Relaxed structures: Fm-3m PbS(100) on Fm-3m GeTe(100)

5 cells of PbS(100) on 5 of GeTe(100), with [03-1] along [01-3]; the film is strained by +0.0% and +0.0% in the plane and +0.2% along its normal. The learned potential PET-MAD placed the film on the substrate, for up to three pairs of terminations. DFT then relaxed up to 6 Å on each side of the interface, with the rest of the substrate held and the rest of the film rigid, and the same atoms of each slab alone.

The interface (40 Ge, 40 Pb, 40 S and 40 Te atoms), relaxed in r2SCAN+rVV10:
160
Lattice="4.2036 8.4071 0 -8.4071 4.2036 0 0 0 60.48" pbc="T T F"
Te -4.203 4.084 7.808
Te 0.001 4.084 7.808
Te -4.203 8.287 7.808
Te 0.001 8.288 7.808
Te -4.203 12.491 7.808
Ge -2.101 2.268 7.98
Ge -6.304 6.472 7.98
Ge -2.101 6.472 7.98
Ge 2.103 6.472 7.98
Ge -2.101 10.676 7.98
Ge -0.004 0.092 10.642
Ge -4.208 4.295 10.642
Ge -0.004 4.295 10.642
Ge -4.208 8.499 10.642
Ge -0.004 8.499 10.642
Te -2.101 2.001 10.762
Te -6.305 6.205 10.762
Te -2.101 6.205 10.762
Te 2.102 6.205 10.762
Te -2.101 10.408 10.762
Te 0 0 13.784
Ge -2.102 2.102 13.784
Te -4.204 4.204 13.784
Te 0 4.204 13.784
Ge -6.305 6.305 13.784
Ge -2.102 6.305 13.784
Ge 2.102 6.305 13.784
Te -4.204 8.407 13.784
Te 0 8.407 13.784
Ge -2.102 10.509 13.784
Ge 0 0 16.757
Te -2.102 2.102 16.757
Ge -4.204 4.204 16.757
Ge 0 4.204 16.757
Te -6.305 6.305 16.757
Te -2.102 6.305 16.757
Te 2.102 6.305 16.757
Ge -4.204 8.407 16.757
Ge 0 8.407 16.757
Te -2.102 10.509 16.757
Te 0 0 19.729
Ge -2.102 2.102 19.729
Te -4.204 4.204 19.729
Te 0 4.204 19.729
Ge -6.305 6.305 19.729
Ge -2.102 6.305 19.729
Ge 2.102 6.305 19.729
Te -4.204 8.407 19.729
Te 0 8.407 19.729
Ge -2.102 10.509 19.729
Ge 0 0 22.701
Te -2.102 2.102 22.701
Ge -4.204 4.204 22.701
Ge 0 4.204 22.701
Te -6.305 6.305 22.701
Te -2.102 6.305 22.701
Te 2.102 6.305 22.701
Ge -4.204 8.407 22.701
Ge 0 8.407 22.701
Te -2.102 10.509 22.701
Te -4.207 4.163 25.649
Ge 2.096 6.401 25.713
Te -0.011 8.34 25.72
Te -4.205 12.564 25.741
Ge -2.147 2.226 25.798
Te 0.007 4.143 25.756
Ge -2.146 6.319 25.85
Te -4.198 8.347 25.778
Ge -2.063 10.64 25.797
Ge -6.242 6.34 25.851
Ge -0.013 0.185 28.526
Ge 0.063 4.347 28.54
Ge 0.002 8.544 28.5
Te -2.138 2.064 28.614
Te 2.109 6.249 28.642
Ge -4.158 8.6 28.553
Te -2.077 10.473 28.616
Te -6.308 6.229 28.68
Te -2.098 6.229 28.68
Ge -4.151 4.322 29.107
S -4.09 4.264 31.59
Pb -1.052 3.768 31.832
Pb -3.633 7.23 31.847
Pb -7.073 4.636 31.867
Pb 2.227 6.322 31.934
Pb -0.297 9.616 31.851
S -1.538 0.864 31.98
S -0.69 6.775 31.99
S -6.606 7.627 31.994
S -3.253 10.113 31.988
S -1.158 3.821 34.675
S -6.985 4.64 34.701
S -3.661 7.144 34.693
S -0.278 9.725 34.679
Pb -1.552 0.86 34.765
Pb -4.069 4.234 34.805
S 2.235 6.333 34.834
Pb -0.702 6.744 34.764
Pb -6.59 7.601 34.767
Pb -3.24 10.111 34.771
S -1.549 0.868 37.806
Pb -1.129 3.811 37.806
S -4.071 4.231 37.806
Pb -7.014 4.651 37.806
Pb 2.234 6.333 37.806
S -0.709 6.753 37.806
Pb -3.651 7.173 37.806
S -6.593 7.594 37.806
Pb -0.288 9.695 37.806
S -3.231 10.116 37.806
Pb -1.549 0.868 40.785
S -1.129 3.811 40.785
Pb -4.071 4.231 40.785
S -7.014 4.651 40.785
S 2.234 6.333 40.785
Pb -0.709 6.753 40.785
S -3.651 7.173 40.785
Pb -6.593 7.594 40.785
S -0.288 9.695 40.785
Pb -3.231 10.116 40.785
S -1.549 0.868 43.764
Pb -1.129 3.811 43.764
S -4.071 4.231 43.764
Pb -7.014 4.651 43.764
Pb 2.234 6.333 43.764
S -0.709 6.753 43.764
Pb -3.651 7.173 43.764
S -6.593 7.594 43.764
Pb -0.288 9.695 43.764
S -3.231 10.116 43.764
Pb -1.549 0.868 46.743
S -1.129 3.811 46.743
Pb -4.071 4.231 46.743
S -7.014 4.651 46.743
S 2.234 6.333 46.743
Pb -0.709 6.753 46.743
S -3.651 7.173 46.743
Pb -6.593 7.594 46.743
S -0.288 9.695 46.743
Pb -3.231 10.116 46.743
S -1.543 0.863 49.894
Pb -1.125 3.808 49.852
S -4.065 4.226 49.894
Pb -7.009 4.648 49.852
Pb 2.238 6.33 49.852
S -0.702 6.748 49.894
Pb -3.647 7.171 49.852
S -6.587 7.589 49.894
Pb -0.284 9.693 49.852
S -3.224 10.111 49.894
S -1.119 3.807 52.625
S -7.004 4.648 52.625
S 2.244 6.33 52.625
S -3.641 7.17 52.625
S -0.279 9.692 52.625
Pb -1.549 0.859 52.669
Pb -4.071 4.222 52.669
Pb -0.708 6.744 52.669
Pb -6.593 7.585 52.669
Pb -3.23 10.107 52.669

The strained slab of Fm-3m PbS(100) alone (40 Pb and 40 S atoms), relaxed in r2SCAN+rVV10:
80
Lattice="4.2036 8.4071 0 -8.4071 4.2036 0 0 0 34.56" pbc="T T F"
S -1.535 0.85 6.929
Pb -1.125 3.782 6.884
S -4.057 4.213 6.929
Pb -7.01 4.623 6.884
Pb 2.238 6.304 6.884
S -0.695 6.735 6.929
Pb -3.647 7.145 6.884
S -6.58 7.576 6.929
Pb -0.285 9.667 6.884
S -3.217 10.098 6.929
Pb -1.54 0.849 9.7
S -1.118 3.79 9.659
Pb -4.063 4.212 9.7
S -7.003 4.631 9.659
S 2.245 6.312 9.659
Pb -0.7 6.734 9.7
S -3.64 7.153 9.659
Pb -6.585 7.575 9.7
S -0.277 9.675 9.659
Pb -3.222 10.097 9.7
S -1.545 0.851 12.813
Pb -1.125 3.794 12.813
S -4.067 4.214 12.813
Pb -7.01 4.634 12.813
Pb 2.238 6.316 12.813
S -0.704 6.736 12.813
Pb -3.647 7.157 12.813
S -6.589 7.577 12.813
Pb -0.284 9.679 12.813
S -3.226 10.099 12.813
Pb -1.545 0.851 15.791
S -1.125 3.794 15.791
Pb -4.067 4.214 15.791
S -7.01 4.634 15.791
S 2.238 6.316 15.791
Pb -0.704 6.736 15.791
S -3.647 7.157 15.791
Pb -6.589 7.577 15.791
S -0.284 9.679 15.791
Pb -3.226 10.099 15.791
S -1.545 0.851 18.77
Pb -1.125 3.794 18.77
S -4.067 4.214 18.77
Pb -7.01 4.634 18.77
Pb 2.238 6.316 18.77
S -0.704 6.736 18.77
Pb -3.647 7.157 18.77
S -6.589 7.577 18.77
Pb -0.284 9.679 18.77
S -3.226 10.099 18.77
Pb -1.545 0.851 21.749
S -1.125 3.794 21.749
Pb -4.067 4.214 21.749
S -7.01 4.634 21.749
S 2.238 6.316 21.749
Pb -0.704 6.736 21.749
S -3.647 7.157 21.749
Pb -6.589 7.577 21.749
S -0.284 9.679 21.749
Pb -3.226 10.099 21.749
S -1.538 0.847 24.901
Pb -1.12 3.791 24.858
S -4.061 4.21 24.901
Pb -7.005 4.631 24.858
Pb 2.243 6.313 24.858
S -0.698 6.732 24.901
Pb -3.642 7.154 24.858
S -6.583 7.572 24.901
Pb -0.28 9.676 24.858
S -3.22 10.094 24.901
S -1.115 3.79 27.632
S -7 4.631 27.632
S 2.248 6.313 27.632
S -3.637 7.153 27.632
S -0.274 9.675 27.632
Pb -1.545 0.842 27.676
Pb -4.067 4.205 27.676
Pb -0.704 6.727 27.676
Pb -6.589 7.568 27.676
Pb -3.226 10.09 27.676
